Relaxed surfaces of Ti8W2Ir (C2/m)

Miller indices refer to the conventional cell with roughly a = 14.8 Å, b = 4.5 Å, c = 5.2 Å, beta = 90.5°. A slab's termination, or an adsorbate's site, needn't be the most stable one. Unless it was free, the lattice is the bulk crystal's, which may come from another functional.

A (51-1) slab (5 Ir, 40 Ti and 10 W atoms), relaxed in PBEsol:
55
Lattice="6.8658 0 0 -0.512 11.2531 0 0 0 23.7983" pbc="T T F"
Ti 6.058 2.926 7.365
Ti 3.761 4.22 7.393
Ti 4.517 9.063 7.387
Ti 2.142 10.316 7.443
Ti 6.813 0.043 7.537
Ti 0.227 8.1 7.46
Ti 1.906 2.059 7.564
Ti 1.089 5.149 7.556
W 5.372 6.165 7.61
W 2.879 7.123 7.622
Ir 4.344 1.027 7.674
Ti 2.08 0.411 9.617
Ti 6.612 1.641 9.64
Ir 1.446 3.586 9.647
Ti 5.785 4.595 9.647
W 2.435 8.712 9.633
W -0.117 9.695 9.646
Ti 4.192 10.716 9.624
Ti 3.961 2.559 9.666
Ti 3.153 5.553 9.653
Ti 0.733 6.722 9.68
Ti 5.012 7.664 9.738
W 0.04 0.037 11.854
W 4.339 0.991 11.944
Ti 1.77 2.055 11.871
Ti 6.004 2.932 11.858
Ti 3.687 4.177 11.928
Ti 1.036 5.079 11.892
Ir 5.367 6.14 11.899
Ti 2.832 7.202 11.907
Ti 0.181 8.104 11.87
Ti 4.73 9.349 11.94
Ti 2.098 10.225 11.927
Ti 5.721 4.616 14.06
Ti 3.135 5.559 14.118
Ti 0.715 6.728 14.145
Ti -0.093 9.721 14.132
Ti 2.3 0.617 14.181
Ti 6.542 1.565 14.174
W 3.985 2.586 14.152
W 1.433 3.569 14.165
Ti 4.949 7.686 14.151
Ir 2.422 8.695 14.151
Ti 4.122 10.64 14.158
Ir 0.035 0.001 16.124
W 0.989 5.158 16.176
W 5.362 6.115 16.188
Ti 2.779 7.132 16.243
Ti 1.962 10.221 16.235
Ti 4.432 0.984 16.261
Ti 3.641 4.181 16.338
Ti 1.725 1.964 16.356
Ti 6.216 3.218 16.412
Ti 0.107 8.061 16.406
Ti 4.676 9.355 16.434

A (112) slab (5 Ir, 40 Ti and 10 W atoms), relaxed in PBEsol:
55
Lattice="7.7445 0 0 -2.58 10.0512 0 0 0 23.9307" pbc="T T F"
Ti 0.159 2.822 7.45
Ti 2.387 9.334 7.368
Ti -0.002 0.063 7.634
Ti 5.193 1.86 7.617
W 2.507 3.729 7.649
Ti 4.989 4.768 7.601
Ti 0.031 5.495 7.576
Ti 2.623 6.52 7.558
Ti -0.143 8.328 7.606
W 2.591 1.046 7.739
Ir 5.061 7.461 7.774
Ti 3.822 2.877 9.628
Ti -1.358 6.523 9.64
Ir 6.419 1.011 9.723
Ti 6.444 3.741 9.7
W 1.258 4.669 9.73
W 1.212 7.401 9.696
Ti 3.778 8.349 9.724
Ti 3.909 0.126 9.758
Ti 1.237 1.918 9.806
Ti -1.259 9.234 9.84
Ti 3.84 5.541 9.875
Ti 7.647 0.139 11.834
Ti 2.471 6.575 11.832
Ti 5.104 1.959 11.923
W -0.026 8.326 11.926
W 2.507 1.021 12.004
Ti 2.569 3.805 11.959
Ir 5.113 4.674 11.965
Ti -0.089 5.543 11.972
Ti 5.121 7.389 12.007
Ti 0.01 2.772 12.099
Ti 2.579 9.209 12.096
Ti 3.74 0.114 14.091
Ti 6.385 3.807 14.056
Ti 1.244 7.429 14.125
Ti 6.447 0.998 14.207
W 1.269 1.946 14.234
W 1.223 4.678 14.201
Ti 3.781 5.606 14.231
Ir 3.806 8.336 14.208
Ti -1.429 9.222 14.172
Ti 3.839 2.825 14.291
Ti -1.342 6.47 14.303
Ir 5.164 1.886 16.157
W -0.11 8.301 16.192
Ti 2.624 1.019 16.325
Ti 5.236 4.58 16.329
W -0.026 5.619 16.282
Ti 5.033 7.488 16.314
Ti 2.483 9.285 16.297
Ti -0.143 2.828 16.373
Ti 2.45 3.852 16.355
Ti 2.322 6.525 16.481
Ti 0.094 0.014 16.562

A (010) slab (5 Ir, 40 Ti and 10 W atoms), relaxed in PBEsol:
55
Lattice="5.1921 0 0 -0.0774 14.8229 0 0 0 23.7247" pbc="T T F"
Ti 4.07 5.291 7.257
Ti 1.045 9.532 7.257
Ti 2.206 1.352 7.378
Ti 2.908 13.471 7.378
Ti 4.784 2.604 7.459
Ti 1.363 6.683 7.511
Ti 3.752 8.14 7.511
Ti 0.331 12.219 7.459
Ir 0 0 7.643
W 1.842 4.032 7.555
W 3.272 10.791 7.555
Ti 3.771 0.699 9.625
Ti 1.061 2.069 9.634
W 3.296 3.396 9.62
Ti 0.395 4.761 9.582
Ti 2.911 6.095 9.578
Ir -0.039 7.411 9.613
Ti 2.203 8.728 9.578
Ti 4.719 10.062 9.582
W 1.819 11.426 9.62
Ti 4.054 12.753 9.634
Ti 1.344 14.123 9.625
Ir 0 0 11.862
Ti 2.218 1.301 11.862
Ti 4.748 2.665 11.862
W 1.863 4.021 11.862
Ti 4.059 5.336 11.862
Ti 1.351 6.731 11.862
Ti 3.764 8.091 11.862
Ti 1.055 9.487 11.862
W 3.252 10.802 11.862
Ti 0.366 12.158 11.862
Ti 2.897 13.522 11.862
Ti 3.771 0.699 14.1
Ti 1.061 2.069 14.09
W 3.296 3.396 14.104
Ti 0.395 4.761 14.142
Ti 2.911 6.095 14.147
Ir -0.039 7.411 14.111
Ti 2.203 8.728 14.147
Ti 4.719 10.062 14.142
W 1.819 11.426 14.104
Ti 4.054 12.753 14.09
Ti 1.344 14.123 14.1
Ir 0 0 16.082
W 1.842 4.032 16.169
Ti 1.363 6.683 16.214
Ti 3.752 8.14 16.214
W 3.272 10.791 16.169
Ti 2.206 1.352 16.347
Ti 4.784 2.604 16.265
Ti 0.331 12.219 16.265
Ti 2.908 13.471 16.347
Ti 4.07 5.291 16.468
Ti 1.045 9.532 16.468

A (11-1) slab (4 Ir, 32 Ti and 8 W atoms), relaxed in PBEsol:
44
Lattice="6.8658 0 0 -1.499 7.598 0 0 0 27.5036" pbc="T T F"
Ti 2.623 1.966 7.391
Ti 3.838 6.084 7.674
Ti -0.317 2.441 8.01
Ti 0.9 6.705 8.295
W 3.967 3.454 8.669
Ir 5.35 7.596 8.943
W 1.431 4.113 9.122
Ti 4.357 0.821 9.273
Ti 5.73 5.066 9.619
Ti 1.741 1.603 9.869
Ti 3.058 5.828 10.117
Ti 6.179 2.528 10.647
Ti 0.729 6.724 10.971
Ti 3.572 3.277 11.258
Ti 4.912 7.482 11.515
W 1.001 4.137 11.792
Ir 3.912 0.743 12.089
W 5.331 4.92 12.392
Ti 1.392 1.599 12.724
Ti 2.748 5.813 12.966
Ti 5.608 2.329 13.226
Ti 0.124 6.538 13.5
Ti 3.29 3.304 14.003
Ti 4.672 7.514 14.278
Ti 0.667 4.029 14.537
Ti 3.521 0.646 14.779
W 4.949 4.922 15.112
Ir 1.001 1.501 15.414
W 2.413 5.706 15.712
Ti 5.368 2.361 15.989
Ti -0.158 6.565 16.245
Ti 2.685 3.118 16.533
Ti 4.101 7.315 16.857
Ti 0.356 4.014 17.387
Ti 3.173 0.642 17.634
Ti 4.55 4.777 17.885
Ti 0.557 1.424 18.231
W 1.983 5.73 18.382
Ir 4.93 2.246 18.56
W -0.553 6.389 18.835
Ti 2.514 3.138 19.209
Ti 3.732 7.401 19.494
Ti -0.424 3.759 19.83
Ti 2.29 0.278 20.113

A (621) slab (7 Ir, 56 Ti and 14 W atoms), relaxed in PBEsol:
77
Lattice="10.0169 0 0 -2.982 10.9142 0 0 0 24.405" pbc="T T F"
Ti 0.961 7.953 7.433
Ti 8.977 2.04 7.506
Ti 3.006 3.978 7.548
Ti 7.104 6.036 7.491
Ti 5.055 9.937 7.507
Ti 4.934 0.11 7.556
Ti 2.014 1.048 7.574
Ti 5.943 3.029 7.573
W -0.126 5.116 7.73
W -1.972 9.04 7.766
Ir 3.885 7.112 7.878
Ti 0.952 3.131 8.872
Ti 4.964 5.122 8.935
W 9.969 0.088 9
Ti 6.992 0.994 8.972
Ir 3.961 2.07 8.989
W 7.953 4.059 9.016
Ti 1.954 6.043 9.083
Ti 5.987 7.971 9.074
Ti 2.959 9.035 9.12
Ti 0.04 9.916 9.071
Ti -0.982 7.046 9.159
Ti -2.046 9.103 10.544
Ti 4.949 0.217 10.553
Ti 1.938 1.127 10.584
Ti 9.012 2.1 10.582
Ti 5.938 3.013 10.578
Ti 2.976 4.009 10.611
Ti -0.013 4.907 10.632
W 6.93 6.011 10.603
W 4.998 10.06 10.626
Ti 4.027 6.897 10.735
Ir 0.975 8.028 10.675
Ti 7.936 4.169 12.135
W 6.95 1.104 12.171
Ir 0.951 3.07 12.202
W 4.968 5.036 12.234
Ti 1.919 6.128 12.152
Ti -1.069 7.024 12.202
Ti 6.003 8.077 12.222
Ti 2.934 8.977 12.183
Ti -0.011 10.031 12.203
Ti 9.999 0.013 12.253
Ti 3.983 1.971 12.27
Ir -2.055 9.027 13.73
Ti 4.909 10.158 13.67
W 4.989 0.13 13.802
Ti 1.914 1.233 13.773
Ti 8.943 2.132 13.794
Ti 5.981 3.128 13.827
Ti 2.906 4.041 13.823
Ti -0.036 5.013 13.821
W 3.938 6.994 13.779
Ti 6.969 5.924 13.852
Ti 0.965 7.951 13.861
Ti -0.099 10.009 15.246
Ti 9.964 0.097 15.322
Ti -1.12 7.139 15.334
Ti 5.977 8.02 15.285
Ti 2.949 9.083 15.331
W 3.965 2.082 15.389
Ir 7.958 4.071 15.416
Ti 4.926 5.147 15.433
W 1.949 6.052 15.405
Ti 6.954 1.018 15.47
Ti 0.95 3.01 15.533
Ir 5.051 9.943 16.527
W 0.891 8.014 16.639
W 2.027 1.025 16.675
Ti 5.975 3.112 16.832
Ti -0.113 5.093 16.831
Ti 6.984 6.031 16.849
Ti 4.815 0.104 16.914
Ti 8.912 2.162 16.857
Ti 2.941 4.101 16.899
Ti 3.881 7.117 16.898
Ti -2.042 9.102 16.972

A (601) slab (5 Ir, 40 Ti and 10 W atoms), relaxed in PBEsol:
55
Lattice="4.4924 0 0 2.2462 17.2845 0 0 0 23.8954" pbc="T T F"
Ti 4.492 1.415 7.351
Ti 4.492 7.764 7.541
Ti 2.246 9.405 7.485
Ti 4.492 10.785 7.542
Ti 2.246 15.493 7.543
Ti 2.246 0.038 7.614
Ti 2.246 3.025 7.552
Ti 2.246 12.535 7.591
W 4.492 4.621 7.661
W 2.246 6.049 7.714
Ir 4.492 13.986 7.762
Ti 4.492 6.126 9.644
Ti 4.492 15.566 9.648
Ir 2.246 1.474 9.699
Ti 4.492 2.995 9.686
Ti 2.246 7.703 9.741
W 4.492 9.313 9.687
W 2.246 10.879 9.708
Ti 4.492 12.484 9.745
Ti 2.246 17.19 9.689
Ti 2.246 4.645 9.836
Ti 2.246 14.09 9.834
Ti 4.492 10.752 11.847
Ti 2.246 2.914 11.87
Ir 2.246 6.168 11.948
Ti 4.492 7.741 11.895
W 2.246 15.573 11.941
Ti 4.492 17.236 11.896
Ti 4.492 1.584 12.049
Ti 4.492 4.595 12.001
Ti 2.246 9.422 12.025
Ti 2.246 12.385 12
W 4.492 14.047 11.954
Ti 2.246 7.691 14.06
Ti 4.492 15.531 14.062
W 2.246 1.457 14.188
W 4.492 3.023 14.208
Ti 2.246 4.634 14.154
Ti 4.492 9.342 14.21
Ir 2.246 10.862 14.197
Ti 4.492 12.43 14.207
Ti 2.246 14.055 14.247
Ti 2.246 17.136 14.15
Ti 4.492 6.21 14.252
Ir 2.246 15.634 16.133
W 2.246 6.287 16.181
W 4.492 7.716 16.234
Ti 2.246 9.312 16.343
Ti 2.246 12.298 16.281
Ti 4.492 17.086 16.304
Ti 4.492 1.552 16.353
Ti 2.246 2.931 16.41
Ti 4.492 4.572 16.354
Ti 4.492 14.128 16.352
Ti 4.492 10.921 16.544

A (10-1) slab (10 Ir, 80 Ti and 20 W atoms), relaxed in PBEsol:
110
Lattice="8.9847 0 0 0 15.6805 0 0 0 27.0102" pbc="T T F"
Ti 2.079 13.222 7.66
Ti 6.903 13.224 7.662
Ir 0.001 15.64 7.751
W -0.001 11.349 8.101
W 4.492 11.381 8.115
Ti 2.223 9.04 8.172
Ti 6.761 9.04 8.172
Ti 0 6.827 8.45
Ti 4.492 6.836 8.457
Ti 2.256 4.642 8.617
Ti 6.728 4.64 8.613
Ti 0.002 2.351 8.675
Ti 4.49 2.419 8.774
Ti 2.204 0.218 8.919
Ti 6.782 0.219 8.917
Ti 4.491 13.698 9.006
Ti 0 13.749 9.22
W 2.249 11.42 9.433
W 6.735 11.42 9.433
Ti 0 9.252 9.499
Ti 4.492 9.279 9.463
Ir 2.246 7.012 9.795
Ir 6.738 7.012 9.793
Ti 0 4.747 10.024
Ti 4.492 4.767 10.063
W 2.253 2.605 10.234
W 6.732 2.605 10.229
Ti 4.493 0.325 10.539
Ti 0.001 0.342 10.605
Ti 2.3 13.832 10.747
Ti 6.685 13.831 10.748
Ti 0 11.619 11.016
Ti 4.492 11.653 10.981
Ti 2.251 9.342 11.117
Ti 6.732 9.342 11.117
Ti 0.001 7.186 11.346
Ti 4.491 7.205 11.353
Ti 2.241 5.008 11.504
Ti 6.744 5.002 11.498
W 0.001 2.719 11.768
W 4.491 2.725 11.78
Ti 6.731 0.628 11.939
Ti 2.255 0.627 11.95
Ir 4.493 14.019 12.289
Ir 8.983 14.017 12.312
W 0.002 9.595 12.732
W 4.49 9.6 12.734
Ti 2.252 11.684 12.655
Ti 6.733 11.679 12.659
Ti 2.247 7.237 13.042
Ti 6.738 7.222 13.036
Ti 4.496 5.085 13.189
Ti 8.982 5.077 13.182
Ti 2.245 2.93 13.445
Ti 6.74 2.929 13.441
Ti 4.494 0.676 13.565
Ti 8.983 0.678 13.57
Ti 2.243 14.202 13.821
Ti 6.742 14.21 13.828
Ti 4.492 12.05 13.968
Ti 0.001 12.065 13.974
W 2.249 9.687 14.277
W 6.736 9.692 14.279
Ti 0.006 7.608 14.352
Ti 4.486 7.603 14.356
Ir 2.245 5.268 14.721
Ir 6.74 5.27 14.698
Ti 0.008 2.978 15.072
Ti 4.483 2.979 15.06
W 2.247 0.881 15.23
W 6.738 0.887 15.242
Ti 4.498 14.279 15.506
Ti 8.98 14.284 15.512
Ti 2.247 12.082 15.657
Ti 6.737 12.101 15.665
Ti 0.006 9.944 15.893
Ti 4.487 9.945 15.893
Ti 2.246 7.634 16.029
Ti 6.739 7.668 15.995
Ti 0.054 5.456 16.262
Ti 4.439 5.455 16.264
Ti 6.737 3.264 16.405
Ti 2.246 3.282 16.471
W 0.006 1.001 16.781
W 4.486 1.002 16.776
Ti 2.247 14.52 16.947
Ti 6.738 14.54 16.986
Ir 0.001 12.275 17.217
Ir 4.492 12.275 17.216
Ti 2.247 10.008 17.547
Ti 6.739 10.035 17.511
W 0.004 7.867 17.577
W 4.49 7.866 17.577
Ti 6.739 5.538 17.79
Ti 2.248 5.589 18.004
Ti 4.535 3.389 18.091
Ti 8.941 3.387 18.093
Ti 2.248 1.188 18.236
Ti 6.736 1.255 18.335
Ti 0.01 14.647 18.397
Ti 4.482 14.645 18.394
Ti 2.246 12.451 18.553
Ti 6.739 12.46 18.56
Ti 4.515 10.247 18.838
Ti 8.962 10.247 18.838
W 2.247 7.906 18.895
W 6.739 7.938 18.909
Ir 6.738 3.647 19.259
Ti 8.821 6.063 19.348
Ti 4.659 6.065 19.351

A (100) slab (2 Ir, 16 Ti and 4 W atoms), relaxed in PBEsol with the first 8 atoms held:
22
Lattice="4.4924 0 0 0 5.1921 0 0 0 28.7739" pbc="T T F"
W 2.246 3.225 12.067
W 0 1.774 12.665
Ti 2.246 0.316 13.418
Ti 0 3.973 13.992
Ti 2.246 2.84 14.781
Ti 0 1.271 15.379
Ir 2.246 5.076 16.072
Ti 0 3.689 16.764
Ti 0 3.133 7.474
Ti 2.246 1.184 8.138
Ir 0 5.139 8.824
Ti 2.246 3.696 9.246
Ti 0 2.226 9.885
Ti 2.246 0.97 10.782
Ti 0 4.666 11.369
Ti 2.246 2.142 17.357
Ti 0 0.955 18.135
Ti 2.246 4.612 18.762
W 0 3.163 19.534
W 2.246 1.664 19.971
Ti 0 0.346 20.719
Ti 2.246 3.711 21.288

A (311) slab (8 Ir, 64 Ti and 16 W atoms), relaxed in PBEsol:
88
Lattice="9.3454 0 0 3.6527 13.2368 0 0 0 25.9197" pbc="T T F"
Ti 3.366 3.671 7.744
Ti 5.109 10.356 7.747
Ir 0.019 0.014 7.784
W 4.951 1.254 8.205
W 6.731 7.889 8.18
Ti 8.423 5.004 8.271
Ti 10.345 11.674 8.262
Ti 0.727 2.388 8.488
Ti 2.544 9.043 8.565
Ti 6.016 12.928 8.632
Ti 4.15 6.279 8.671
Ti 5.876 3.58 8.897
Ti 7.693 10.193 8.865
Ti 7.467 0.958 9.145
Ti 9.24 7.547 9.128
Ti 1.612 4.979 9.218
Ti 3.433 11.515 9.41
W 3.182 2.141 9.73
W 4.991 8.774 9.72
Ti 6.687 6.097 9.825
Ti 8.524 12.69 9.822
Ir 10.09 9.972 10.138
Ir 8.276 3.35 10.159
Ti 0.556 0.596 10.524
Ti 2.349 7.203 10.496
W 3.976 4.582 10.595
W 5.821 11.199 10.611
Ti 7.401 8.404 10.947
Ti 5.579 1.773 10.97
Ti 9.061 5.723 11.141
Ti 10.855 12.345 11.215
Ti 1.275 3.081 11.448
Ti 3.095 9.66 11.478
Ti 3.028 0.348 11.732
Ti 4.842 6.96 11.706
Ti 6.392 4.292 11.923
Ti 8.217 10.904 11.92
Ti 8.045 1.625 12.109
Ti 9.858 8.25 12.084
W 2.137 5.479 12.476
W 3.967 12.118 12.471
Ti 3.785 2.919 12.594
Ti 5.612 9.524 12.605
Ir 5.358 0.074 12.969
Ir 7.188 6.696 12.951
Ti 8.761 3.852 13.325
Ti 10.586 10.484 13.315
W 1.063 1.292 13.444
W 2.886 7.889 13.449
Ti 4.501 5.145 13.811
Ti 6.34 11.757 13.835
Ti 6.153 2.479 13.997
Ti 7.981 9.103 13.999
Ti 9.517 6.423 14.188
Ti 11.356 13.047 14.214
Ti 3.758 10.347 14.441
Ti 1.925 3.69 14.472
Ti 5.343 7.662 14.704
Ti 3.484 1.048 14.779
Ti 6.967 4.997 14.95
Ti 8.797 11.604 14.973
W 8.569 2.189 15.325
W 10.377 8.809 15.308
Ti 2.644 6.175 15.396
Ti 4.504 12.804 15.424
Ir 4.269 3.42 15.76
Ir 6.108 10.036 15.781
Ti 5.858 0.673 16.095
Ti 7.675 7.317 16.097
W 9.363 4.629 16.19
W 11.207 11.234 16.199
Ti 3.42 8.493 16.51
Ti 1.588 1.791 16.701
Ti 5.079 5.813 16.774
Ti 6.958 12.461 16.792
Ti 6.669 3.191 17.023
Ti 8.505 9.814 17.055
Ti 8.395 0.492 17.249
Ti 10.182 7.079 17.288
Ti 2.473 4.383 17.432
Ti 4.309 10.964 17.355
Ti 4.123 1.767 17.649
W 7.595 5.516 17.715
Ti 5.854 8.333 17.658
W 9.467 12.118 17.74
Ir 3.181 6.757 18.136
Ti 9.179 3.1 18.175
Ti 11.089 9.651 18.173

A (201) slab (3 Ir, 24 Ti and 6 W atoms), relaxed in PBEsol:
33
Lattice="4.4924 0 0 2.2462 9.0714 0 0 0 27.508" pbc="T T F"
Ti 2.246 1.633 7.459
Ti 4.492 3.229 8.092
Ti 4.492 8.222 8.465
Ti 2.246 4.688 8.879
W 4.492 0.819 9.058
Ir 4.492 5.92 9.652
W 2.246 2.123 9.899
Ti 2.246 7.369 10.149
Ti 4.492 3.543 10.695
Ti 4.492 8.729 11.15
Ti 2.246 4.941 11.579
Ti 4.492 0.98 11.698
Ti 4.492 6.201 12.16
Ti 2.246 2.312 12.568
Ti 2.246 7.62 13.011
W 4.492 3.778 13.353
Ir 4.492 8.982 13.754
W 2.246 5.113 14.155
Ti 4.492 1.272 14.496
Ti 4.492 6.579 14.94
Ti 2.246 2.691 15.348
Ti 2.246 7.912 15.81
Ti 4.492 3.951 15.929
Ti 2.246 0.163 16.358
Ti 2.246 5.349 16.813
Ti 4.492 1.522 17.359
W 4.492 6.769 17.609
Ir 2.246 2.972 17.856
W 2.246 8.072 18.45
Ti 4.492 4.204 18.629
Ti 2.246 0.669 19.043
Ti 2.246 5.663 19.416
Ti 4.492 7.259 20.049

A (711) slab (6 Ir, 48 Ti and 12 W atoms), relaxed in PBEsol:
66
Lattice="6.8658 0 0 3.3929 14.0325 0 0 0 25.2882" pbc="T T F"
Ti 2.827 2.197 7.583
Ti 7.796 4.751 7.639
W 5.354 6.842 8.032
Ti 3.24 9.182 8.029
Ti 7.182 2.103 8.225
Ti 8.086 11.46 8.211
Ti 5.091 4.231 8.466
Ir 5.809 13.76 8.469
Ti 7.456 8.794 8.566
W 2.854 6.623 8.694
Ti 5.437 11.14 8.959
Ti 3.371 13.353 9.168
Ti 4.699 1.552 9.251
W 2.474 3.933 9.498
Ti 7.151 6.269 9.721
Ti 5.038 8.466 9.88
Ir 2.859 10.763 9.97
Ti 7.527 13.081 10.125
Ti 2.074 1.302 10.291
W 6.787 3.595 10.36
Ti 4.565 5.914 10.518
Ti 2.411 8.202 10.728
Ti 7.202 10.455 10.899
W 6.379 1.021 11.23
Ti 5.105 12.699 11.174
Ti 4.225 3.325 11.417
Ti 2.209 5.558 11.674
Ir 6.79 7.901 11.791
Ti 4.583 10.236 11.86
Ti 9.402 12.395 12.06
W 3.877 0.7 12.232
Ti 1.555 3.087 12.289
Ti 6.41 5.268 12.526
Ti 4.265 7.591 12.762
Ti 9.12 9.773 12.999
W 6.798 12.159 13.057
Ti 1.273 0.464 13.228
Ti 6.093 2.623 13.428
Ir 3.885 4.958 13.497
Ti 8.466 7.301 13.615
Ti 6.45 9.534 13.872
Ti 5.57 0.16 14.114
W 4.296 11.839 14.058
Ti 3.473 2.404 14.389
Ti 1.398 4.657 14.561
Ti 6.11 6.945 14.77
W 3.888 9.264 14.928
Ti 8.601 11.557 14.997
Ti 6.541 13.811 15.163
Ir 0.951 2.096 15.319
Ti 5.637 4.393 15.409
Ti 3.524 6.59 15.567
W 8.201 8.926 15.79
Ti 5.976 11.307 16.037
Ti 3.831 13.539 16.12
Ti 5.238 1.719 16.329
W 7.821 6.236 16.594
Ti 3.219 4.065 16.723
Ti 5.584 8.628 16.822
Ir 8.258 13.131 16.819
Ti 2.589 1.399 17.077
Ti 3.493 10.756 17.063
Ti 7.435 3.677 17.259
W 5.321 6.017 17.256
Ti 2.879 8.108 17.649
Ti 7.848 10.662 17.705

A (401) slab (4 Ir, 32 Ti and 8 W atoms), relaxed in PBEsol with the first 17 atoms held:
44
Lattice="4.4924 0 0 2.2462 12.7893 0 0 0 26.3537" pbc="T T F"
Ir 4.492 8.463 11.054
Ti 2.246 9.994 11.293
Ti 4.492 0.211 11.729
Ti 4.492 11.62 11.716
Ti 2.246 1.795 12.151
W 4.492 3.419 12.382
W 2.246 4.948 12.735
Ti 4.492 6.572 12.966
Ti 2.246 8.156 13.388
Ti 4.492 9.537 13.401
Ti 2.246 11.163 13.824
Ir 4.492 12.694 14.063
Ti 4.492 1.436 14.302
Ti 2.246 3.062 14.724
Ti 4.492 4.443 14.738
Ti 2.246 6.026 15.16
W 4.492 7.65 15.391
Ti 4.492 12.153 7.49
Ti 4.492 1.113 7.562
Ti 2.246 2.708 7.894
Ir 4.492 4.105 8.304
Ti 2.246 5.603 8.331
Ti 2.246 9.103 8.604
Ti 4.492 7.425 8.739
Ti 4.492 10.305 9.293
W 2.246 11.922 9.275
W 2.246 0.69 9.669
Ti 4.492 2.255 9.985
Ti 2.246 3.866 10.376
Ti 4.492 5.359 10.417
Ti 2.246 6.971 10.718
W 2.246 9.183 15.735
Ti 4.492 10.787 15.978
Ti 2.246 12.34 16.316
Ti 2.246 1.055 16.454
Ti 4.492 2.671 16.9
Ir 2.246 4.159 16.973
Ti 4.492 5.621 17.263
Ti 2.246 7.311 17.58
Ti 4.492 8.652 17.841
Ti 2.246 10.331 18.085
W 4.492 12.073 18.263
W 4.492 0.646 18.514
Ti 2.246 2.341 18.805
